Relaxed structures from a DFT study of an O vacancy near the interface of amorphous HfO2 on amorphous InGa3Zn2O8

They can include metastable forms and reference structures, such as a clean host or a free molecule. Learned potentials proposed many of the starting structures, and made any amorphous part.

A periodic cell (Ga30Hf40In10O159Zn20, charge +2), relaxed in HSE06:
259
Lattice="11 0 0 0 11 0 0 0 25.96" pbc="T T T"
Ga 0.844 4.851 0.241
O 0.637 1.353 0.383
O 4.33 5.847 0.522
O 4.323 0.048 0.619
Ga 1.795 9.363 0.551
O 0.596 7.986 0.819
O 3.469 8.52 0.845
Zn 4.775 1.971 0.981
O 10.238 5.813 1.015
In 9.724 2.43 1.098
O 7.655 9.991 1.315
Zn 7.243 0.857 1.71
O 1.815 5.478 1.711
O 7.105 5.788 1.778
Zn 7.033 7.945 1.789
In 9.727 9.861 1.854
O 0.987 10.355 1.932
Ga 4.494 9.795 2.044
Ga 1.397 1.292 2.139
O 3.148 2.038 2.164
O 6.269 2.525 2.184
O 9.005 7.796 2.236
Ga 0.546 6.766 2.322
In 3.503 6.751 2.338
O 0.575 3.022 2.396
O 9.319 0.891 2.51
Ga 8.892 5.599 2.521
O 8.903 3.717 2.558
Zn 2.623 3.833 2.716
Zn 5.962 4.407 2.677
O 5.196 8.071 2.832
O 5.744 0.017 2.996
O 1.783 7.851 3.126
O 4.214 4.937 3.353
O 3.322 10.194 3.408
O 10.594 5.808 3.583
Zn 4.064 1.014 3.672
Zn 7.785 2.686 3.741
Ga 1.537 9.648 3.704
Ga 0.152 4.067 3.891
O 10.249 9.63 3.966
O 1.176 0.748 4.07
O 8.185 6.081 4.258
In 10.113 0.757 4.537
In 9.033 7.961 4.469
Ga 6.728 10.633 4.467
O 1.888 4.255 4.574
O 7.078 8.87 4.643
Ga 5.4 7.871 4.691
O 6.521 3.701 4.816
O 8.021 0.976 4.944
O 3.476 6.912 4.896
O 10.198 2.965 5.027
Ga 3.432 5.08 5.156
O 3.717 1.95 5.255
Ga 7.225 5.223 5.521
O 1.601 9.3 5.557
O 5.913 6.46 5.707
O 5.893 0.216 5.989
In 1.939 1.247 6.007
Zn 5.101 2.935 6.099
Ga 2.753 8.038 6.127
O 4.567 8.7 6.331
O 9.722 7.891 6.431
O 10.816 0.313 6.554
Zn 0.014 9.301 6.681
Ga 7.455 1.055 6.797
Ga 10.451 3.385 6.802
O 4.1 4.534 6.804
Ga 4.745 10.37 7.117
O 7.955 5.158 7.22
O 1.065 2.631 7.293
O 10.537 5.129 7.299
Zn 5.658 7.239 7.407
O 3.031 10.998 7.383
O 6.35 2.358 7.499
O 9.108 2.302 7.584
Ga 9.124 6.601 7.596
O 2.031 7.452 7.708
O 8.334 10.732 7.791
Ga 9.942 0.62 8.212
O 7.407 7.625 8.232
Zn 0.918 5.905 8.272
O 5.803 10.409 8.599
In 7.709 3.605 8.663
Ga 4.228 4.671 8.742
O 0.397 9.833 8.661
O 4.546 6.655 8.882
Ga 7.455 9.395 8.858
Ga 2.204 10.344 8.902
Zn 1.78 2.662 9.007
Zn 5.477 1.553 9.145
O 3.785 2.879 9.126
O 10.188 6.9 9.197
Ga 2.851 7.396 9.437
O 6.031 4.636 9.547
O 2.369 5.472 9.58
O 3.463 9.183 9.586
O 1.958 0.789 9.967
O 9.91 0.995 10.045
Ga 10.722 8.697 10.003
O 7.181 2.049 10.06
O 8.948 9.317 10.136
In 6.321 6.64 10.19
O 8.862 4.162 10.441
O 6.428 8.828 10.48
O 1.333 7.844 10.587
O 1.113 3.158 10.743
Ga 9.548 5.876 10.663
Ga 4.876 9.89 10.679
O 4.846 0.71 10.751
Ga 8.3 0.927 10.998
Zn 0.496 0.461 11.144
In 3.34 2.004 11.173
O 8.141 6.855 11.184
Ga 1.844 4.816 11.374
Zn 7.233 3.47 11.544
O 3.535 4.024 11.668
O 10.973 5.338 11.673
Ga 7.954 8.794 11.686
O 5.111 6.668 11.89
O 0.104 9.619 11.85
In 10.277 3.14 11.994
O 7.695 10.682 12.205
O 4.553 9.388 12.404
O 8.361 2.094 12.488
Ga 4.732 5.045 12.517
Ga 1.139 8.055 12.478
O 0.01 1.307 12.843
O 2.113 6.343 12.797
O 2.835 0.979 12.906
O 6.21 4.074 12.981
Zn 5.708 8.059 13.207
O 1.308 3.765 13.317
O 10.598 7.435 13.408
O 7.613 8.255 13.392
Zn 10.381 10.408 13.462
Zn 3.444 10.246 13.6
O 9.727 4.187 13.793
Hf 0.245 5.544 13.823
O 2.127 8.628 14.048
Hf 7.429 0.795 14.069
Hf 1.6 2 14.059
O 4.287 5.224 14.364
Zn 8.916 7.474 14.56
O 5.75 1.993 14.735
Hf 3.188 6.92 14.674
O 8.91 10.666 14.733
Hf 5.711 3.987 15.038
O 4.948 7.9 15.003
O 0.467 10.698 15.098
O 8.508 2.121 15.325
O 1.648 5.712 15.324
O 6.135 10.588 15.3
O 3.074 2.462 15.49
O 3.276 10.599 15.51
O 7.313 5.034 15.59
O 10.061 5.953 15.59
O 0.468 2.113 15.753
Hf 9.128 4.077 15.763
Hf 9.949 0.812 16.102
Hf 4.629 0.942 16.124
Hf 1.603 9.439 16.13
O 7.93 7.815 16.241
Hf 6.155 8.849 16.445
O 2.716 7.666 16.581
O 10.969 8.112 16.727
O 5.434 3.95 17.047
O 10.968 4.094 17.009
Hf 0.651 6.213 17.004
Hf 1.843 2.943 17.109
O 5.967 1.182 17.637
O 10.046 10.374 17.551
O 8.467 4.279 17.707
O 5.43 7.173 17.677
Hf 6.89 5.635 17.763
Hf 9.129 8.473 17.803
O 9.551 1.841 17.883
O 3.507 1.855 17.881
O 2.2 4.824 17.927
O 4.889 9.721 17.872
O 2.195 10.023 17.912
O 7.452 9.643 17.964
Hf 3.669 8.117 18.417
O 1.057 1.736 18.546
O 8.272 6.804 18.729
Hf 5.304 2.821 18.784
Hf 10.066 3.646 18.861
O 10.808 5.728 18.894
O 1.684 7.474 18.941
Hf 10.119 0.447 19.254
Hf 2.672 0.496 19.308
Hf 6.446 10.944 19.253
O 6.119 4.769 19.411
O 10.199 8.338 19.6
O 6.938 2.062 19.813
Hf 1.797 5.544 19.76
O 4.624 0.938 19.996
O 3.661 6.373 20.015
O 3.278 9.361 20.108
O 0.805 10.729 20.15
O 8.419 10.789 20.129
O 0.812 3.886 20.329
O 8.903 4.51 20.269
O 4.186 3.468 20.378
O 9.864 2.108 20.489
Hf 9.514 6.47 20.471
Hf 1.043 8.745 20.498
O 6.179 9.764 20.972
O 2.334 1.617 21.115
Hf 4.987 5.27 21.135
Hf 7.721 3.186 21.294
O 0.652 6.625 21.306
O 8.107 7.671 21.322
Hf 0.55 2.331 21.588
Hf 8.165 9.606 21.818
Hf 4.409 9.048 21.875
Hf 4.188 2.018 21.953
O 6.804 4.89 21.988
O 5.369 7.168 21.995
O 10.333 9.436 21.985
O 2.253 8.473 22.191
O 6.192 2.251 22.495
O 9.259 5.772 22.487
O 4.213 10.994 22.484
O 4.082 4.193 22.735
O 8.72 2.826 22.997
Hf 7.308 6.686 22.979
O 0.488 3.546 23.151
Hf 1.437 6.942 23.214
O 0.418 0.983 23.253
O 7.291 8.693 23.517
O 8.7 10.764 23.49
Hf 10.657 10.203 23.781
O 3.169 1.782 23.967
Hf 9.622 4.439 23.96
O 4.295 8.991 23.968
O 0.264 8.246 24.105
O 3.084 6.426 24.166
Hf 7.081 2.227 24.41
O 5.805 5.973 24.425
Hf 3.916 10.915 24.536
O 6.073 0.336 24.628
O 0.258 5.844 24.624
Hf 1.271 2.229 24.684
Hf 4.097 4.553 24.734
O 8.484 6.447 24.769
O 1.919 10.318 24.951
O 8.008 3.91 25.119
Hf 7.492 10.001 25.167
O 5.375 3.065 25.337
Hf 4.647 7.496 25.28
O 2.311 3.883 25.447
O 10.666 3.505 25.548
Hf 10.091 7.37 25.563
O 9.59 9.444 25.568
O 8.198 1.269 25.865
Zn 7.071 5.402 25.879
O 6.293 8.388 25.947

A periodic cell (Ga30Hf40In10O159Zn20), relaxed in HSE06:
259
Lattice="11 0 0 0 11 0 0 0 25.96" pbc="T T T"
Ga 0.832 4.83 0.238
O 0.614 1.324 0.369
O 4.329 5.84 0.479
Ga 1.798 9.322 0.53
O 4.279 0.037 0.579
O 0.703 7.856 0.729
O 3.493 8.519 0.817
Zn 4.695 1.973 0.893
O 10.255 5.717 1.016
In 9.686 2.429 1.096
O 7.583 10.05 1.306
O 1.843 5.422 1.712
Zn 7.027 7.926 1.721
Zn 7.215 0.937 1.77
O 7.087 5.791 1.768
O 9.045 7.78 1.75
In 9.666 9.893 1.814
O 0.982 10.302 1.911
O 6.142 2.516 2.021
Ga 4.516 9.796 2.021
Ga 1.353 1.272 2.132
O 3.095 2.017 2.124
Ga 0.605 6.742 2.304
In 3.56 6.702 2.326
O 0.521 3.01 2.391
O 9.315 0.894 2.525
O 8.823 3.725 2.518
Ga 8.893 5.6 2.458
Zn 2.658 3.805 2.719
Zn 6.053 4.287 2.737
O 5.215 8.068 2.802
O 5.737 0.025 2.999
O 1.85 7.828 3.079
O 4.254 4.9 3.357
O 3.349 10.196 3.389
Zn 4.089 1.044 3.621
O 10.595 5.841 3.562
Ga 1.599 9.613 3.667
Ga 0.172 4.092 3.878
O 10.186 9.525 3.88
O 1.171 0.714 4.049
Zn 8.208 2.8 4.084
O 8.184 6.15 4.184
Ga 6.741 10.657 4.46
In 10.134 0.603 4.563
O 1.893 4.238 4.563
In 9.03 7.966 4.595
O 7.086 8.883 4.619
Ga 5.403 7.89 4.672
O 6.62 3.711 4.771
O 3.485 6.886 4.899
O 8.068 0.948 4.999
O 10.105 3.043 5.005
Ga 3.457 5.052 5.149
O 3.749 1.991 5.204
Ga 7.251 5.269 5.494
O 1.577 9.239 5.515
O 5.939 6.489 5.696
O 5.903 0.208 5.998
In 1.975 1.278 5.986
Zn 5.162 2.93 6.065
Ga 2.757 8.014 6.128
O 4.566 8.694 6.326
O 9.728 7.919 6.526
O 10.85 0.304 6.58
Ga 7.459 1.016 6.836
Ga 10.448 3.404 6.807
O 4.148 4.519 6.797
Zn 0.075 9.29 6.756
Ga 4.748 10.361 7.122
O 1.093 2.693 7.248
O 7.953 5.164 7.204
O 10.533 5.156 7.298
Zn 5.656 7.244 7.406
O 3.031 10.994 7.374
O 6.364 2.352 7.502
O 9.141 2.308 7.615
Ga 9.125 6.592 7.649
O 2.027 7.47 7.729
O 8.352 10.725 7.848
Ga 9.963 0.626 8.249
Zn 0.929 5.901 8.276
O 7.397 7.612 8.279
O 5.803 10.406 8.616
In 7.72 3.606 8.66
Ga 4.249 4.651 8.733
O 0.405 9.835 8.71
O 4.549 6.638 8.885
Ga 7.461 9.389 8.895
Ga 2.218 10.349 8.908
Zn 1.762 2.654 8.993
Zn 5.472 1.536 9.145
O 3.779 2.868 9.137
O 10.198 6.892 9.245
Ga 2.858 7.394 9.456
O 6.038 4.614 9.592
O 2.362 5.475 9.598
O 3.471 9.184 9.609
O 1.962 0.791 9.982
Ga 10.729 8.681 10.034
O 9.901 1.006 10.101
O 7.179 2.035 10.061
In 6.324 6.637 10.195
O 8.955 9.303 10.187
O 8.864 4.149 10.482
O 6.428 8.827 10.518
O 1.349 7.846 10.627
O 1.095 3.149 10.744
Ga 9.541 5.871 10.694
Ga 4.877 9.891 10.699
O 4.864 0.713 10.787
Ga 8.274 0.911 11.02
Zn 0.498 0.456 11.162
In 3.341 2.001 11.171
O 8.131 6.839 11.235
Ga 1.829 4.803 11.36
Zn 7.184 3.463 11.519
O 3.516 4.022 11.691
O 10.981 5.344 11.697
Ga 7.954 8.774 11.723
O 5.101 6.676 11.9
O 0.117 9.626 11.895
In 10.241 3.124 11.974
O 7.689 10.665 12.244
O 4.543 9.392 12.428
O 8.3 2.086 12.519
Ga 4.714 5.054 12.517
Ga 1.137 8.059 12.507
O 2.115 6.355 12.842
O 2.818 0.982 12.918
O 10.986 1.315 12.868
O 6.196 4.082 12.984
Zn 5.693 8.057 13.22
O 1.315 3.771 13.331
O 10.596 7.432 13.438
O 7.597 8.248 13.435
Zn 10.356 10.415 13.477
Zn 3.428 10.254 13.611
O 9.731 4.172 13.804
Hf 0.245 5.535 13.831
Hf 7.414 0.797 14.074
Hf 1.58 2.008 14.058
O 2.117 8.635 14.088
O 4.282 5.225 14.377
Zn 8.906 7.457 14.581
O 5.732 1.994 14.731
Hf 3.172 6.91 14.691
O 8.892 10.669 14.758
Hf 5.712 3.99 15.027
O 4.927 7.9 15.021
O 0.445 10.699 15.12
O 8.49 2.124 15.343
O 1.639 5.694 15.348
O 6.107 10.588 15.316
O 3.055 2.466 15.497
O 3.261 10.607 15.526
O 7.31 5.037 15.585
O 10.051 5.953 15.601
O 0.449 2.122 15.758
Hf 9.123 4.075 15.766
Hf 9.934 0.817 16.114
Hf 4.609 0.956 16.122
Hf 1.589 9.439 16.132
O 7.9 7.798 16.263
Hf 6.132 8.851 16.457
O 2.686 7.653 16.602
O 10.948 8.117 16.735
O 5.428 3.947 17.038
O 10.956 4.098 17.019
Hf 0.641 6.222 17.017
Hf 1.827 2.951 17.111
O 5.945 1.179 17.636
O 10.024 10.379 17.564
O 8.454 4.284 17.706
O 5.406 7.167 17.68
Hf 6.88 5.644 17.754
Hf 9.11 8.475 17.811
O 9.533 1.846 17.894
O 3.49 1.863 17.883
O 2.183 4.83 17.943
O 4.877 9.707 17.902
O 2.182 10.025 17.913
O 7.435 9.647 17.967
Hf 3.643 8.107 18.431
O 1.041 1.734 18.538
O 8.254 6.805 18.732
Hf 5.293 2.828 18.78
Hf 10.05 3.65 18.868
O 10.79 5.733 18.899
O 1.654 7.477 18.955
Hf 2.651 0.5 19.306
Hf 10.097 0.451 19.265
Hf 6.424 10.945 19.259
O 6.102 4.778 19.399
O 10.173 8.341 19.601
O 6.925 2.067 19.802
Hf 1.772 5.553 19.776
O 4.605 0.941 19.991
O 3.645 6.385 20
O 3.242 9.36 20.115
O 0.787 10.736 20.149
O 8.397 10.795 20.129
O 0.787 3.885 20.317
O 8.881 4.515 20.261
O 4.172 3.474 20.365
O 9.842 2.114 20.497
Hf 9.494 6.471 20.479
Hf 1.012 8.753 20.524
O 6.159 9.767 20.973
O 2.313 1.631 21.1
Hf 4.973 5.281 21.129
Hf 7.703 3.192 21.297
O 0.622 6.624 21.316
O 8.083 7.672 21.311
Hf 0.528 2.337 21.598
Hf 8.156 9.607 21.822
Hf 4.165 2.022 21.947
Hf 4.381 9.047 21.865
O 6.785 4.897 21.978
O 5.35 7.176 21.979
O 10.319 9.436 21.972
O 2.201 8.477 22.209
O 6.17 2.254 22.464
O 9.241 5.771 22.471
O 4.179 10.995 22.457
O 4.045 4.213 22.704
O 8.687 2.853 23.003
Hf 7.305 6.694 22.985
O 0.473 3.556 23.14
O 0.398 0.981 23.241
Hf 1.353 6.947 23.255
O 7.311 8.693 23.519
O 8.688 10.777 23.467
Hf 10.642 10.191 23.795
O 3.133 1.772 23.941
O 4.278 8.993 23.938
Hf 9.588 4.476 23.998
O 0.148 8.227 24.12
O 3.039 6.448 24.157
Hf 7.057 2.233 24.397
O 5.793 5.985 24.396
Hf 3.877 10.91 24.515
O 6.035 0.347 24.586
O 0.212 5.828 24.646
Hf 1.234 2.221 24.68
Hf 4.06 4.575 24.708
O 8.482 6.392 24.754
O 1.884 10.28 24.918
O 5.333 3.082 25.234
O 7.985 3.895 25.151
Hf 7.476 10.056 25.176
Hf 4.632 7.512 25.26
O 2.292 3.87 25.424
O 10.645 3.467 25.526
O 9.585 9.51 25.569
Hf 9.993 7.383 25.7
O 8.176 1.248 25.821
Zn 7.002 5.369 25.885
O 6.275 8.416 25.901
